Relaxed point defects in CuZn2AlS4 (I-4)

Each is one defect in a periodic cell, named by the atoms that it adds and removes. Nearby atoms may have rearranged, and its site needn't be the most stable one. Unless it was free, the lattice is the bulk crystal's, which may come from another functional.

Al in place of one S atom (Al7Cu6S23Zn12, charge -2, atomic moments summing to 0.4 μB), relaxed in r2SCAN:
48
Lattice="2.6658 -7.9974 -5.3325 2.6658 7.9974 -5.3325 7.9974 -2.6658 5.3325" pbc="T T T"
Zn 5.42 -2.544 -7.982
Al 7.976 -0.002 -7.993
S 3.978 -3.863 -6.749
S 6.791 -1.377 -6.534
S 3.882 1.324 -6.517
Zn 5.216 -5.386 -5.385
Cu 2.676 -2.62 -5.308
Zn 5.368 -0.003 -5.338
Cu 8.069 -2.713 -5.214
Cu 2.638 2.727 -5.239
Al 3.848 -6.794 -4.139
S 6.64 -3.96 -3.964
S 11.956 -3.922 -3.977
S 4.053 -1.357 -3.954
S 6.705 1.408 -4.015
S 4.063 4.016 -3.981
S 9.412 -1.352 -3.942
Zn 2.733 -5.388 -2.663
Zn 8.026 0.027 -2.654
Al 5.403 2.704 -2.701
Zn 7.946 -5.341 -2.641
Al 5.351 -2.679 -2.643
Al 10.7 -2.623 -2.593
Zn 2.729 0.058 -2.616
S 9.35 -9.24 -1.364
S 1.323 -1.352 -1.365
S 4.156 1.411 -1.398
S 6.669 -6.702 -1.279
S 9.363 -3.96 -1.34
S 4.052 -3.902 -1.28
S 6.656 -1.328 -1.339
S 9.393 1.393 -1.321
S 6.666 3.991 -1.316
Cu 10.473 5.18 -0.225
Cu 5.379 -5.291 -0.033
Zn 8.028 -2.633 0.019
Cu 5.334 0.006 -0.006
Zn 8.061 -7.935 0.077
Zn 2.732 -2.569 0.054
Zn 7.996 2.659 0.053
S 9.305 -6.528 1.382
S 6.704 -4.009 1.352
S 4.081 -1.302 1.396
S 9.302 -1.259 1.413
S 6.675 1.292 1.355
Al 8.011 -5.292 2.664
Zn 5.367 -2.661 2.684
Al 8.026 0.077 2.716

Al in place of one Cu atom (Al7Cu5S24Zn12, charge +2), loosely relaxed in r2SCAN:
48
Lattice="2.6658 -7.9974 -5.3325 2.6658 7.9974 -5.3325 7.9974 -2.6658 5.3325" pbc="T T T"
Zn 5.402 -2.71 -7.965
Al 8.023 -0.046 -7.964
Zn 5.269 2.715 -7.955
S 3.948 -3.993 -6.679
S 6.702 -1.313 -6.665
S 3.956 1.313 -6.676
Zn 5.386 -5.275 -5.4
Cu 7.971 -2.685 -5.33
Al 13.322 -2.668 -5.329
Zn 5.325 0.001 -5.312
Zn 10.597 0.046 -5.276
Cu 7.991 2.661 -5.339
Zn 5.394 5.288 -5.261
S 4.004 -6.73 -4.033
S 6.621 -3.956 -3.984
S 11.987 -3.938 -4.022
S 3.997 -1.376 -3.99
S 9.322 -1.382 -4.006
S 6.645 1.381 -3.999
S 4.016 3.935 -4.004
Zn 7.992 -5.31 -2.672
Al 5.317 -2.655 -2.667
Zn 7.964 -0.004 -2.665
Zn 2.718 0.061 -2.7
Al 10.602 2.646 -2.695
Al 5.336 2.652 -2.675
Zn 7.965 5.264 -2.686
Al 10.622 -2.61 -2.647
S 6.616 -6.678 -1.358
S 9.39 -3.981 -1.364
S 9.407 -9.315 -1.31
S 4.032 -3.983 -1.349
S 6.609 -1.356 -1.342
S 1.269 -1.332 -1.303
S 4.061 1.346 -1.328
S 9.375 1.337 -1.345
S 6.602 3.979 -1.333
Zn 7.949 2.609 -0.06
Cu 10.661 -5.315 -0.008
Zn 7.997 -2.669 -0.037
Cu 5.355 -0.002 0.001
Cu 10.663 -0.011 -0.008
S 9.303 -6.592 1.337
S 6.681 -4.036 1.322
S 9.31 -1.301 1.327
S 4.01 -1.28 1.358
S 6.684 1.287 1.354
Al 8.055 0.033 2.62

Al in place of one Cu atom (Al7Cu5S24Zn12, charge +1, atomic moments summing to 0.4 μB), loosely relaxed in r2SCAN:
48
Lattice="2.6658 -7.9974 -5.3325 2.6658 7.9974 -5.3325 7.9974 -2.6658 5.3325" pbc="T T T"
Zn 5.253 2.67 -8.055
Al 7.978 -0.037 -8.039
Zn 5.415 -2.708 -7.916
S 6.733 -1.302 -6.652
S 3.965 1.326 -6.656
S 3.955 -3.989 -6.648
Zn 5.302 -5.369 -5.361
Cu 7.981 -2.692 -5.302
Zn 5.361 0.022 -5.32
Zn 10.578 0.119 -5.263
Cu 2.669 2.654 -5.313
Zn 5.473 5.244 -5.266
S 3.879 -6.858 -4.139
S 6.598 -3.988 -4.012
S 4.041 -1.381 -4.029
S 9.345 -1.381 -3.991
S 6.657 1.396 -3.979
S 4.033 3.949 -3.989
S 11.967 -3.973 -3.881
Zn 7.99 -5.313 -2.686
Al 5.324 -2.674 -2.682
Zn 7.981 -0.003 -2.658
Zn 2.793 0.062 -2.726
Al 5.359 2.683 -2.653
Al 10.622 -2.616 -2.598
Al 10.586 2.775 -2.568
Zn 8.043 5.294 -2.622
S 6.579 -6.675 -1.404
S 4.037 -4.038 -1.407
S 6.603 -1.359 -1.354
S 9.367 -9.172 -1.332
S 9.348 -3.97 -1.331
S 1.484 -1.356 -1.334
S 9.378 1.326 -1.326
S 4.077 1.368 -1.33
S 6.624 4.001 -1.32
Al 10.434 5.069 -0.271
Cu 5.324 -5.342 -0.022
Cu 10.631 -5.319 0.014
Zn 7.972 -2.648 0.003
Cu 5.353 -0.002 0.007
Zn 8.023 2.677 -0.047
S 6.661 -4.033 1.314
S 6.697 1.319 1.323
S 9.242 -6.533 1.387
S 4.025 -1.292 1.362
S 9.309 -1.291 1.358
Al 8.046 0.083 2.624

Al in place of one Zn atom (Al7Cu6S24Zn11, charge +1), loosely relaxed in r2SCAN:
48
Lattice="2.6658 -7.9974 -5.3325 2.6658 7.9974 -5.3325 7.9974 -2.6658 5.3325" pbc="T T T"
Zn 5.295 -2.68 -8
S 3.953 -4.028 -6.668
S 6.682 -1.276 -6.633
S 3.993 1.282 -6.641
Zn 5.324 -5.342 -5.321
Cu 8.003 -2.673 -5.326
Al 5.334 0.002 -5.337
Cu 2.672 2.667 -5.334
S 4.009 -6.72 -3.987
S 6.65 -3.96 -3.992
S 11.979 -3.955 -3.998
S 9.371 -1.385 -3.99
S 4.056 -1.344 -4.038
S 6.605 1.347 -4.028
S 4.01 3.965 -3.993
Al 5.349 -7.967 -2.671
Zn 2.705 -5.3 -2.676
Zn 8.001 -5.341 -2.654
Al 5.362 -2.673 -2.666
Al 10.655 -2.7 -2.673
Zn 2.626 0.03 -2.666
Al 5.293 2.675 -2.656
Zn 7.993 5.332 -2.654
Zn 8.029 -0.027 -2.647
S 1.289 -1.353 -1.357
S 9.38 -9.315 -1.347
S 6.626 -6.688 -1.325
S 4.047 -3.951 -1.341
S 9.37 -3.976 -1.333
S 6.617 -1.344 -1.346
S 4.03 1.342 -1.345
S 9.377 1.355 -1.348
S 6.61 3.965 -1.349
Zn 8.025 -8.004 0
Cu 5.324 -5.336 -0.018
Cu 10.667 -5.33 -0.014
Zn 7.973 -2.674 0.008
Zn 2.658 -2.643 0.006
Cu 5.323 -0.007 0.001
Zn 7.984 2.65 0.01
S 9.325 -6.618 1.345
S 6.662 -4.056 1.34
S 9.297 -1.283 1.322
S 6.672 1.279 1.342
S 3.968 -1.284 1.357
Al 7.995 -5.331 2.653
Al 7.99 -0.001 2.66
Cu 8.002 -2.672 5.319

Zn in place of one Cu atom (Al16Cu15S64Zn33, charge +1), relaxed in r2SCAN:
128
Lattice="10.6633 10.6633 0 -10.6633 10.6633 0 0 10.6633 10.6651" pbc="T T T"
Zn -2.665 7.997 0.002
Cu -5.311 10.656 0.002
Zn 2.666 13.327 0.002
Zn 7.957 13.363 0.038
Cu 5.335 15.987 -0.001
Zn 2.708 18.62 0.036
Zn 0.002 21.326 0.004
S -1.358 4.065 1.34
S -3.98 6.621 1.339
S 1.355 6.622 1.34
S -6.676 9.383 1.342
S -1.355 9.379 1.34
S 3.972 9.377 1.343
S 6.672 11.946 1.341
S -3.973 11.955 1.343
S 1.353 11.951 1.338
S -6.683 14.717 1.349
S -1.356 14.708 1.341
S 3.978 14.711 1.34
S -3.981 17.278 1.349
S 1.356 17.267 1.339
S -9.287 11.982 1.357
S -1.375 20.014 1.358
Al -2.674 5.344 2.673
Al 2.663 5.342 2.667
Zn -5.323 7.995 2.671
Zn -0.001 8 2.663
Zn 5.325 8.001 2.664
Al -2.663 10.664 2.666
Al 2.663 10.667 2.665
Al 7.976 10.69 2.688
Zn -5.324 13.33 2.664
Zn 0.003 13.329 2.663
Zn 5.323 13.335 2.67
Zn 10.631 13.378 2.699
Al -2.663 15.988 2.667
Al 2.672 15.987 2.672
Zn 0.036 18.618 2.701
Al 2.685 21.305 2.689
S -1.376 6.647 3.99
S -3.951 9.354 3.991
S 1.38 9.352 3.989
S -6.711 11.98 3.989
S -1.374 11.977 3.989
S 3.954 11.974 3.989
S -9.277 14.687 3.997
S -3.951 14.684 3.993
S 1.379 14.683 3.993
S 6.71 14.685 3.989
S -6.708 17.308 3.991
S -1.382 17.306 3.995
S 3.956 17.308 3.987
S -3.947 20.012 3.991
S 1.38 20.012 4
S -1.375 22.645 3.997
Cu 2.667 7.992 5.323
Zn 0.002 10.66 5.321
Zn 5.333 10.666 5.33
Cu -2.662 13.319 5.325
Cu 2.675 13.328 5.326
Cu 7.995 13.33 5.336
Zn -5.331 15.994 5.331
Zn 0.005 15.993 5.333
Zn 5.332 15.995 5.332
Zn 10.659 15.995 5.334
Cu 2.674 18.646 5.338
Cu 7.992 18.649 5.326
Cu -2.662 18.653 5.339
Zn 0 21.326 5.347
Zn 5.332 21.321 5.33
Cu 2.669 23.984 5.339
S -1.317 9.288 6.668
S -4.025 12.05 6.671
S 1.317 12.043 6.669
S -6.642 14.619 6.672
S -1.314 14.614 6.673
S 4.022 14.619 6.675
S -9.349 17.38 6.674
S -4.021 17.374 6.673
S 1.308 17.376 6.674
S 6.641 17.376 6.676
S -6.639 19.943 6.668
S -1.314 19.949 6.675
S 4.02 19.951 6.672
S -4.021 22.708 6.671
S 1.311 22.709 6.675
S -1.31 25.281 6.672
Zn 2.714 10.695 7.969
Al 5.343 13.339 7.993
Al 0.025 13.351 7.977
Zn -2.663 16.002 7.999
Zn 2.67 16.003 7.992
Zn 7.995 15.991 7.991
Al 10.64 18.645 7.977
Al -5.324 18.664 7.999
Al 0 18.664 7.999
Al 5.321 18.656 7.994
Zn -2.664 21.331 7.999
Zn 2.664 21.325 7.998
Zn 7.951 21.296 7.97
Al -0.001 23.993 7.999
Al 5.323 23.993 8
Zn 2.665 26.653 7.999
S -1.311 12.038 9.312
S -4.044 14.645 9.316
S 1.287 14.651 9.323
S -6.612 17.347 9.317
S 4.045 17.346 9.324
S -1.287 17.353 9.322
S -9.348 19.956 9.311
S -4.039 19.974 9.321
S 1.289 19.974 9.322
S 6.606 19.969 9.326
S -6.598 22.683 9.325
S -1.284 22.681 9.323
S 4.042 22.681 9.323
S -4.04 25.311 9.321
S 1.291 25.303 9.32
S -1.279 28.003 9.322
Zn 2.709 13.368 10.633
Zn 7.963 18.614 10.632
Cu 0.003 16.003 10.66
Zn 2.666 18.66 10.661
Cu 0.002 21.319 10.662
Cu 5.315 21.316 10.662
Zn -2.664 23.991 10.66
Cu 0.003 26.636 10.662
Cu -5.328 26.652 10.661

Cu in place of one Zn atom (Al16Cu17S64Zn31, charge -1), relaxed in r2SCAN:
128
Lattice="10.6633 10.6633 0 -10.6633 10.6633 0 0 10.6633 10.6651" pbc="T T T"
Zn -2.635 2.698 0.038
Cu -0.021 5.318 0.016
Zn -7.993 8.003 0.001
Zn -2.67 7.992 0.001
Zn 2.656 7.988 0.012
Cu -10.641 10.665 0.017
Cu 5.34 10.665 0.006
Zn -8.03 13.296 0.039
Zn -2.666 13.325 0
Zn 2.667 13.331 0
Cu -5.34 15.979 0.005
Zn -2.658 18.669 0.011
S -3.977 6.62 1.345
S 1.351 6.613 1.348
S -6.69 9.381 1.347
S -1.359 9.381 1.342
S 3.974 9.382 1.341
S -3.98 11.951 1.341
S 1.355 11.951 1.341
S 6.696 11.955 1.343
S -6.702 14.711 1.345
S -1.358 14.713 1.343
S 3.975 14.715 1.343
S -3.978 17.282 1.339
S 1.355 17.285 1.34
S -1.357 20.052 1.349
S -1.335 4.036 1.362
S -9.334 11.967 1.363
Al -2.639 5.311 2.64
Al -8.027 10.691 2.64
Zn -5.332 7.999 2.657
Zn -0.006 7.986 2.667
Al -2.669 10.665 2.667
Al 2.666 10.664 2.67
Zn -5.348 13.332 2.661
Zn 0 13.331 2.664
Zn 5.345 13.33 2.663
Al -8.024 15.972 2.695
Al -2.67 15.999 2.67
Al 2.665 16 2.667
Zn -5.332 18.662 2.672
Zn 0.004 18.678 2.667
Al -2.644 21.357 2.694
Cu -0.002 23.988 2.671
S -1.377 6.635 3.989
S -3.952 9.353 3.993
S 1.379 9.35 3.991
S -6.717 11.977 3.985
S -1.378 11.979 3.989
S 3.955 11.978 3.988
S -9.296 14.662 3.972
S -3.954 14.683 3.99
S 1.38 14.684 3.991
S 6.719 14.684 3.985
S -6.709 17.308 3.987
S -1.377 17.311 3.988
S 3.953 17.31 3.992
S -3.953 20.017 3.987
S 1.379 20.029 3.99
S -1.365 22.662 3.972
Cu -2.657 7.985 5.326
Zn -5.339 10.671 5.323
Zn 0.002 10.663 5.332
Cu -8.002 13.344 5.315
Cu -2.665 13.325 5.334
Cu 2.668 13.321 5.334
Zn -10.631 15.963 5.294
Zn -5.335 15.998 5.331
Zn -0.003 15.994 5.332
Zn 5.339 15.986 5.322
Cu -7.994 18.648 5.333
Cu -2.667 18.661 5.331
Cu 2.658 18.662 5.326
Zn -5.328 21.323 5.33
Zn -0.032 21.356 5.296
Cu -2.656 23.968 5.317
S -1.312 9.288 6.674
S -4.024 12.047 6.676
S 1.307 12.048 6.678
S -6.64 14.619 6.676
S -1.31 14.616 6.677
S 4.02 14.619 6.673
S -9.358 17.374 6.673
S -4.023 17.38 6.676
S 1.308 17.376 6.675
S 6.641 17.376 6.674
S -6.644 19.949 6.674
S -1.311 19.954 6.672
S 4.019 19.951 6.672
S -4.027 22.71 6.677
S 1.308 22.712 6.662
S -1.309 25.281 6.662
Al 0.002 7.997 7.998
Zn -2.657 10.676 8.006
Zn 2.667 10.665 8.002
Al -5.33 13.337 8.004
Al -0.001 13.331 8.014
Al 5.326 13.327 8.004
Zn -7.999 15.999 7.994
Zn -2.668 15.997 8.001
Zn 2.656 15.986 8.006
Al -5.333 18.664 8.001
Al -0.006 18.667 7.998
Al 5.33 18.663 8.001
Zn -2.666 21.328 7.994
Zn 2.655 21.336 7.989
Al -0.001 23.995 7.987
Zn -2.657 26.652 7.99
S -1.285 12.022 9.337
S -4.039 14.641 9.324
S 1.286 14.641 9.336
S -6.618 17.35 9.323
S 4.042 17.349 9.326
S -1.287 17.353 9.322
S -9.376 19.972 9.321
S -4.044 19.976 9.322
S 1.289 19.974 9.323
S 6.622 19.977 9.324
S -6.624 22.685 9.327
S -1.284 22.685 9.321
S 4.043 22.681 9.324
S -4.042 25.306 9.323
S 1.287 25.304 9.32
S -1.288 28.015 9.326
Cu -5.323 15.992 10.663
Cu -5.339 21.319 10.663
Cu -0.001 21.32 10.662
Cu 0.003 26.652 10.663

One Cu vacancy (Al16Cu15S64Zn32, charge -1), relaxed in r2SCAN:
127
Lattice="10.6633 10.6633 0 -10.6633 10.6633 0 0 10.6633 10.6651" pbc="T T T"
Zn -2.668 7.991 0
Zn 2.671 7.991 0.001
Zn -8.034 13.288 0.038
Zn -2.668 13.33 0.001
Zn 2.671 13.33 0.001
Zn -2.621 18.701 0.036
S -1.351 4.032 1.343
S -3.98 6.617 1.344
S 1.352 6.619 1.339
S -6.693 9.376 1.343
S -1.354 9.378 1.341
S 3.981 9.378 1.339
S -9.333 11.906 1.323
S -3.982 11.95 1.337
S 1.353 11.952 1.34
S 6.693 11.953 1.343
S -6.685 14.711 1.336
S -1.351 14.711 1.338
S 3.98 14.711 1.346
S -3.973 17.285 1.333
S 1.353 17.295 1.343
S -1.322 20.088 1.319
Al -8.016 10.694 2.647
Zn -10.626 13.286 2.637
Zn -0.029 18.707 2.635
Al -2.641 21.298 2.644
Al -2.656 5.32 2.654
Zn -5.341 8.006 2.658
Zn 0.001 7.994 2.669
Al -2.668 10.667 2.665
Al 2.67 10.663 2.665
Zn -5.336 13.335 2.667
Zn 0.001 13.334 2.669
Zn 5.342 13.32 2.66
Al -7.994 15.991 2.663
Al -2.664 16.005 2.662
Al 2.659 16.008 2.656
Zn -5.321 18.658 2.666
S -1.379 6.636 3.989
S -3.949 9.351 3.989
S 1.381 9.355 3.988
S -6.697 11.976 3.995
S -1.375 11.973 3.989
S 3.954 11.976 3.991
S -9.282 14.687 3.988
S -3.948 14.69 3.988
S 1.384 14.691 3.989
S 6.712 14.687 3.989
S -6.707 17.305 3.989
S -1.373 17.308 3.986
S 3.957 17.304 3.991
S -3.958 20.018 3.994
S 1.39 20.016 3.992
S -1.382 22.639 3.991
Cu -2.659 7.99 5.33
Zn -5.328 10.665 5.334
Zn 0.001 10.66 5.349
Cu -7.992 13.324 5.326
Cu -2.665 13.325 5.331
Cu 2.664 13.325 5.331
Zn -10.656 15.992 5.333
Zn -5.331 15.993 5.334
Zn -0.004 15.994 5.332
Zn 5.333 15.992 5.335
Cu -7.992 18.656 5.331
Cu -2.665 18.653 5.325
Cu 2.672 18.657 5.329
Zn -5.333 21.319 5.335
Zn 0.001 21.324 5.316
Cu -2.665 23.985 5.329
S -1.314 9.278 6.672
S -4.019 12.041 6.676
S 1.314 12.049 6.673
S -6.644 14.618 6.676
S -1.314 14.624 6.667
S 4.019 14.617 6.673
S -9.349 17.37 6.669
S -4.019 17.374 6.675
S 1.316 17.375 6.673
S 6.644 17.375 6.674
S -1.313 19.949 6.673
S 4.024 19.947 6.675
S -6.646 19.951 6.677
S -4.024 22.709 6.676
S 1.312 22.706 6.674
S -1.316 25.281 6.672
Zn -2.623 10.692 8.03
Al -5.323 13.332 7.997
Al -0.029 13.307 8.014
Zn -7.997 16.004 8
Zn -2.665 15.986 7.998
Zn 2.658 15.984 8.007
Al -10.631 18.687 8.017
Al -5.337 18.66 7.996
Al -0.001 18.658 7.993
Al 5.345 18.67 8.005
Zn -8.041 21.294 8.034
Zn -2.668 21.326 7.997
Zn 2.669 21.326 7.998
Al -5.342 23.986 8.005
Al 0.003 23.999 7.994
Zn -2.654 26.67 8.008
S -1.244 11.993 9.338
S -4.041 14.637 9.327
S 1.29 14.63 9.32
S -1.283 17.35 9.324
S -6.616 17.354 9.327
S 4.049 17.351 9.317
S -9.421 19.999 9.347
S -4.043 19.971 9.324
S 1.289 19.968 9.323
S 6.633 19.972 9.322
S -6.628 22.683 9.321
S -1.283 22.685 9.321
S 4.049 22.682 9.323
S -4.043 25.305 9.318
S 1.288 25.304 9.326
S -1.284 28.025 9.319
Zn -2.625 13.286 10.63
Zn -8.036 18.696 10.629
Cu -5.328 15.988 10.66
Cu 0.002 15.975 10.663
Cu -5.343 21.319 10.659
Cu 0.003 21.321 10.661
Cu 5.348 21.323 10.662
Cu -5.327 26.655 10.662
Cu 0.004 26.669 10.661
